Relaxed structures: Pm-3n W(100) on I4/mmm HfH2(101)

3 cells of W(100) on 8 of HfH2(101), with [011] along [010]; the film is strained by +3.3% and −3.1% in the plane and +0.1% along its normal. The learned potential PET-MAD placed the film on the substrate, for up to three pairs of terminations. DFT then relaxed up to 6 Å on each side of the interface, with the rest of the substrate held and the rest of the film rigid, and the same atoms of each slab alone.

The interface (H64Hf32W60), relaxed in r2SCAN+rVV10:
156
Lattice="-3.6568 -5.8513 0 7.5342 -8.7769 0 0 0 35.84" pbc="T T F"
H 0.186 -10.287 6.638
H 3.441 -10.287 6.638
H -1.241 -7.361 6.638
H 2.014 -7.361 6.638
H 5.269 -7.361 6.638
H -2.667 -4.435 6.638
H 0.588 -4.435 6.638
H -0.839 -1.51 6.638
Hf 3.267 -12.218 7.45
Hf 1.841 -9.292 7.45
Hf 5.095 -9.292 7.45
Hf -2.841 -6.366 7.45
Hf 0.414 -6.366 7.45
Hf 3.669 -6.366 7.45
Hf -1.012 -3.441 7.45
Hf 2.243 -3.441 7.45
H 1.621 -11.192 8.136
H 4.876 -11.191 8.136
H 0.194 -8.266 8.136
H 3.449 -8.266 8.136
H 6.704 -8.266 8.136
H -1.232 -5.34 8.136
H 2.023 -5.34 8.136
H 0.596 -2.415 8.136
H 3.036 -12.072 9.466
H 1.609 -9.147 9.466
H 4.864 -9.146 9.466
H -3.072 -6.221 9.466
H 0.183 -6.221 9.466
H 3.438 -6.221 9.466
H -1.244 -3.295 9.466
H 2.011 -3.295 9.466
Hf 1.407 -11.054 10.203
Hf 4.662 -11.054 10.203
Hf -0.02 -8.129 10.203
Hf 3.235 -8.129 10.203
Hf 6.49 -8.129 10.203
Hf -1.446 -5.203 10.203
Hf 1.809 -5.203 10.203
Hf 0.382 -2.277 10.203
H 4.465 -12.964 10.872
H 3.039 -10.038 10.872
H 6.294 -10.038 10.872
H -1.643 -7.113 10.872
H 1.612 -7.113 10.872
H 4.867 -7.113 10.872
H 0.186 -4.187 10.872
H 3.441 -4.187 10.872
H 1.229 -10.951 12.222
H 4.505 -10.913 12.233
H -0.214 -8.059 12.231
H 3.052 -8.015 12.223
H 6.349 -8.013 12.219
H -1.616 -5.109 12.24
H 1.607 -5.124 12.23
H 0.225 -2.192 12.236
Hf 4.312 -12.809 12.898
Hf 2.846 -9.921 12.9
Hf 6.139 -9.917 12.914
Hf 1.365 -7.028 12.929
Hf 4.699 -7.024 12.891
Hf 3.221 -4.117 12.909
Hf -1.793 -7.012 12.952
Hf -0.007 -4.115 12.976
H -3.388 -5.978 13.53
H 3.064 -6.042 13.522
H 2.694 -11.838 13.556
H 1.214 -8.957 13.587
H 4.519 -8.936 13.585
H -1.577 -3.051 13.648
H 1.642 -3.101 13.618
H -0.185 -6.026 13.659
H 4.33 -12.597 14.906
H 2.777 -9.895 14.896
H 4.665 -7.016 14.895
H 3.054 -4.196 14.906
H 6.13 -9.716 14.977
H 1.172 -7.083 14.988
H -1.807 -6.938 14.986
H -0.098 -4.097 15.03
Hf -3.363 -5.72 15.536
Hf 2.575 -11.791 15.628
Hf 2.936 -6.253 15.559
Hf 1.04 -9.136 15.664
Hf 4.435 -8.868 15.696
Hf 1.523 -3.079 15.704
Hf -1.52 -2.805 15.771
H 0.879 -11.02 16.125
H 4.224 -10.725 16.293
H 2.659 -8.077 16.291
H 6.175 -7.834 16.29
Hf -0.296 -6.024 16.267
H 1.499 -5.099 16.316
H -0.482 -8.083 16.4
H -1.85 -4.698 16.358
H 0.139 -1.724 16.398
W 3.501 -10.46 18.034
W -2.798 -6.738 18.057
W 2.224 -5.416 18.075
W 2.875 -13.247 18.18
W -0.786 -8.695 18.233
W 1.679 -8.125 18.197
W -2.214 -4.036 18.181
W 4.085 -7.628 18.254
W 0.238 -3.459 18.285
W 1.047 -10.882 19.137
W 5.922 -10.038 19.111
W -0.284 -6.076 19.189
W 3.801 -11.677 20.567
W 3.168 -9.243 20.593
W 0.374 -8.498 20.615
W 5.317 -7.54 20.605
W 2.523 -6.79 20.609
W -3.093 -5.355 20.577
W 1.881 -4.371 20.602
W -0.937 -3.647 20.616
W 1.215 -1.922 20.607
W 5.956 -9.978 21.742
W 1.022 -10.946 21.753
W -0.288 -6.074 21.78
W 2.893 -13.129 23.09
W 3.485 -10.462 23.088
W -0.869 -8.771 23.088
W 1.601 -8.253 23.09
W 4.08 -7.796 23.088
W -2.756 -6.561 23.088
W 2.193 -5.586 23.088
W -2.161 -3.895 23.088
W 0.308 -3.377 23.09
W 1.014 -10.951 24.327
W 5.963 -9.975 24.327
W -0.279 -6.075 24.327
W 3.793 -11.677 25.618
W 3.182 -9.247 25.616
W 0.368 -8.51 25.591
W 5.317 -7.535 25.591
W 2.501 -6.801 25.618
W -3.059 -5.346 25.616
W 1.89 -4.371 25.616
W -0.925 -3.634 25.591
W 1.208 -1.925 25.618
W 1.015 -10.949 26.862
W 5.964 -9.973 26.862
W -0.277 -6.073 26.862
W 2.912 -13.148 28.039
W -0.878 -8.746 28.04
W 1.619 -8.272 28.039
W 4.072 -7.771 28.04
W -2.17 -3.87 28.04
W 0.327 -3.396 28.039
W 3.492 -10.459 28.278
W -2.75 -6.558 28.278
W 2.2 -5.583 28.278
W 1.021 -10.948 29.238
W 5.97 -9.972 29.238
W -0.271 -6.072 29.238

The strained slab of Pm-3n W(100) alone (W60), relaxed in r2SCAN+rVV10:
60
Lattice="-3.6568 -5.8513 0 7.5342 -8.7769 0 0 0 25.6" pbc="T T F"
W 3.466 -10.507 7.241
W -2.776 -6.606 7.241
W 2.173 -5.631 7.241
W 2.89 -13.182 7.361
W -0.905 -8.808 7.36
W 1.598 -8.306 7.361
W 4.044 -7.833 7.36
W -2.197 -3.932 7.36
W 0.305 -3.43 7.361
W 0.991 -10.996 8.21
W 5.94 -10.021 8.209
W -0.302 -6.12 8.209
W 3.789 -11.711 9.705
W 3.142 -9.304 9.704
W 0.345 -8.558 9.711
W 5.294 -7.583 9.711
W 2.497 -6.835 9.705
W -3.1 -5.404 9.705
W 1.85 -4.428 9.705
W -0.948 -3.682 9.711
W 1.204 -1.959 9.705
W 0.991 -10.996 10.872
W 5.94 -10.02 10.872
W -0.302 -6.12 10.872
W 2.873 -13.174 12.192
W 3.465 -10.508 12.191
W -0.889 -8.817 12.191
W 1.58 -8.298 12.192
W 4.06 -7.841 12.191
W -2.777 -6.607 12.191
W 2.173 -5.632 12.191
W -2.182 -3.94 12.191
W 0.288 -3.422 12.192
W 0.993 -10.996 13.43
W 5.943 -10.021 13.43
W -0.299 -6.12 13.43
W 3.773 -11.723 14.72
W 3.162 -9.293 14.718
W 0.347 -8.556 14.694
W 5.297 -7.581 14.694
W 2.48 -6.846 14.72
W -3.08 -5.392 14.718
W 1.87 -4.417 14.718
W -0.945 -3.68 14.694
W 1.188 -1.97 14.72
W 0.995 -10.994 15.965
W 5.944 -10.019 15.965
W -0.298 -6.118 15.965
W 2.891 -13.193 17.142
W -0.898 -8.792 17.143
W 1.599 -8.317 17.142
W 4.051 -7.816 17.143
W -2.19 -3.916 17.143
W 0.306 -3.441 17.142
W 3.472 -10.504 17.38
W -2.77 -6.603 17.38
W 2.179 -5.628 17.38
W 1.001 -10.993 18.34
W 5.95 -10.018 18.34
W -0.292 -6.117 18.34

The interface (H64Hf32W60), relaxed in r2SCAN+rVV10:
156
Lattice="-3.6568 -5.8513 0 7.5342 -8.7769 0 0 0 35.84" pbc="T T F"
H 0.186 -10.287 6.874
H 3.441 -10.287 6.874
H -1.241 -7.361 6.874
H 2.014 -7.361 6.874
H 5.269 -7.361 6.874
H -2.667 -4.435 6.874
H 0.588 -4.435 6.874
H -0.839 -1.51 6.874
Hf 3.267 -12.218 7.685
Hf 1.841 -9.292 7.685
Hf 5.095 -9.292 7.685
Hf -2.841 -6.366 7.685
Hf 0.414 -6.366 7.685
Hf 3.669 -6.366 7.685
Hf -1.012 -3.441 7.685
Hf 2.243 -3.441 7.685
H 1.621 -11.192 8.371
H 4.876 -11.191 8.371
H 0.194 -8.266 8.371
H 3.449 -8.266 8.371
H 6.704 -8.266 8.371
H -1.232 -5.34 8.371
H 2.023 -5.34 8.371
H 0.596 -2.415 8.371
H 3.036 -12.072 9.702
H 1.609 -9.147 9.702
H 4.864 -9.146 9.702
H -3.072 -6.221 9.702
H 0.183 -6.221 9.702
H 3.438 -6.221 9.702
H -1.244 -3.295 9.702
H 2.011 -3.295 9.702
Hf 1.407 -11.054 10.438
Hf 4.662 -11.054 10.438
Hf -0.02 -8.129 10.438
Hf 3.235 -8.129 10.438
Hf 6.49 -8.129 10.438
Hf -1.446 -5.203 10.438
Hf 1.809 -5.203 10.438
Hf 0.382 -2.277 10.438
H 4.465 -12.964 11.107
H 3.039 -10.038 11.107
H 6.294 -10.038 11.107
H -1.643 -7.113 11.107
H 1.612 -7.113 11.107
H 4.867 -7.113 11.107
H 0.186 -4.187 11.107
H 3.441 -4.187 11.107
H 3.075 -8.023 12.447
H 1.627 -5.088 12.449
H 1.219 -10.943 12.458
H 4.474 -10.947 12.476
H -0.203 -7.986 12.481
H 6.352 -8.048 12.451
H -1.604 -5.078 12.484
H 0.225 -2.191 12.478
Hf 1.421 -7.011 13.14
Hf 4.744 -7.015 13.115
Hf 3.247 -4.01 13.139
Hf 4.291 -12.828 13.17
Hf 6.122 -9.985 13.15
Hf 2.812 -9.927 13.161
Hf -1.823 -6.982 13.169
Hf 0.017 -4.08 13.222
H 3.118 -5.972 13.613
H 4.505 -8.974 13.718
H -3.417 -5.99 13.775
H 2.69 -11.839 13.902
H 1.226 -8.91 13.861
H -0.171 -6.024 13.908
H 1.674 -3.028 13.92
H -1.604 -3.097 13.955
H -1.909 -6.934 15.15
H 3.225 -3.956 15.12
H 4.199 -12.803 15.249
H 5.95 -9.991 15.178
H 2.742 -9.855 15.174
H 1.399 -7.068 15.227
H 4.706 -6.869 15.155
H -0.034 -4.024 15.305
Hf 3.034 -5.949 15.591
Hf 4.431 -8.738 15.716
Hf 0.005 -0.174 15.782
Hf 2.602 -11.834 16.111
Hf -0.057 -5.943 16.09
Hf 1.527 -2.865 16.122
H -0.351 -7.872 16.216
Hf -1.666 -3.136 16.227
H 4.282 -10.722 16.273
Hf 1.286 -8.891 16.332
H -1.845 -5.11 16.314
H 1.623 -4.897 16.467
H 0.826 -10.856 16.565
H 3.005 -7.705 16.596
H 6.051 -7.931 16.674
H -0.148 -1.952 16.717
W 2.867 -4.819 17.943
W 3.938 -10.021 17.97
W -2.095 -5.968 17.979
W 3.444 -7.424 18.774
W 6.191 -8.156 18.905
W 0.054 -4.229 18.922
W -0.63 -1.792 18.942
W 4.718 -12.328 18.954
W -1.429 -8.345 18.996
W 1.921 -11.555 19.131
W 0.708 -6.66 19.056
W 1.331 -9.11 19.225
W 4.104 -9.831 20.384
W -2.118 -5.931 20.387
W 2.812 -5 20.373
W 3.533 -12.541 21.503
W 6.598 -9.358 21.505
W 2.242 -7.648 21.546
W 4.701 -7.175 21.495
W 0.343 -5.448 21.545
W -1.531 -3.249 21.503
W 0.942 -2.776 21.518
W 1.636 -10.348 21.602
W -0.248 -8.128 21.562
W 4.133 -9.85 22.856
W -2.125 -5.942 22.859
W 2.813 -4.968 22.861
W 4.765 -12.284 24.07
W 1.951 -11.555 24.068
W 1.334 -9.108 24.07
W -1.477 -8.383 24.07
W 6.284 -8.133 24.07
W 3.473 -7.408 24.07
W 0.658 -6.679 24.068
W 0.042 -4.232 24.07
W -0.634 -1.803 24.068
W 4.12 -9.846 25.373
W -2.122 -5.945 25.373
W 2.827 -4.97 25.373
W 3.54 -12.534 26.544
W 1.646 -10.331 26.537
W 6.596 -9.356 26.537
W -0.249 -8.133 26.547
W 2.248 -7.658 26.544
W 4.7 -7.157 26.547
W 0.354 -5.455 26.537
W -1.541 -3.257 26.547
W 0.955 -2.782 26.544
W 4.127 -9.85 28.021
W -2.115 -5.949 28.021
W 2.835 -4.974 28.021
W 1.965 -11.555 28.874
W 1.347 -9.107 28.873
W 6.296 -8.132 28.873
W 0.672 -6.679 28.874
W 0.054 -4.231 28.873
W -0.62 -1.802 28.874
W 4.779 -12.279 28.997
W -1.462 -8.378 28.997
W 3.487 -7.403 28.997

The strained slab of Pm-3n W(100) alone (W60), relaxed in r2SCAN+rVV10:
60
Lattice="-3.6568 -5.8513 0 7.5342 -8.7769 0 0 0 25.6" pbc="T T F"
W 4.126 -9.835 7.265
W -2.116 -5.934 7.265
W 2.834 -4.959 7.265
W 4.772 -12.273 8.292
W -1.469 -8.372 8.292
W 3.48 -7.397 8.292
W 1.973 -11.535 8.419
W 1.33 -9.11 8.419
W 6.279 -8.135 8.419
W 0.68 -6.659 8.419
W 0.038 -4.234 8.419
W -0.612 -1.783 8.419
W 4.126 -9.835 9.645
W -2.115 -5.934 9.645
W 2.834 -4.959 9.645
W 3.538 -12.524 10.86
W 1.651 -10.322 10.912
W 6.601 -9.347 10.912
W -0.235 -8.121 10.861
W 2.245 -7.648 10.86
W 4.714 -7.146 10.861
W 0.359 -5.446 10.912
W -1.527 -3.245 10.861
W 0.953 -2.772 10.86
W 4.126 -9.835 12.191
W -2.116 -5.934 12.191
W 2.833 -4.958 12.191
W 4.773 -12.273 13.404
W 1.959 -11.545 13.402
W 1.343 -9.097 13.403
W -1.468 -8.372 13.404
W 6.292 -8.122 13.403
W 3.481 -7.397 13.404
W 0.667 -6.669 13.402
W 0.05 -4.221 13.403
W -0.626 -1.793 13.402
W 4.128 -9.836 14.707
W -2.114 -5.935 14.707
W 2.836 -4.96 14.707
W 3.549 -12.524 15.878
W 1.655 -10.321 15.871
W 6.604 -9.346 15.871
W -0.24 -8.122 15.88
W 2.256 -7.648 15.878
W 4.709 -7.147 15.88
W 0.362 -5.445 15.871
W -1.533 -3.246 15.88
W 0.964 -2.771 15.878
W 4.136 -9.84 17.355
W -2.106 -5.939 17.355
W 2.843 -4.964 17.355
W 1.973 -11.544 18.208
W 1.355 -9.097 18.207
W 6.304 -8.121 18.207
W 0.681 -6.668 18.208
W 0.063 -4.221 18.207
W -0.611 -1.792 18.208
W 4.788 -12.269 18.33
W -1.454 -8.368 18.33
W 3.496 -7.393 18.33
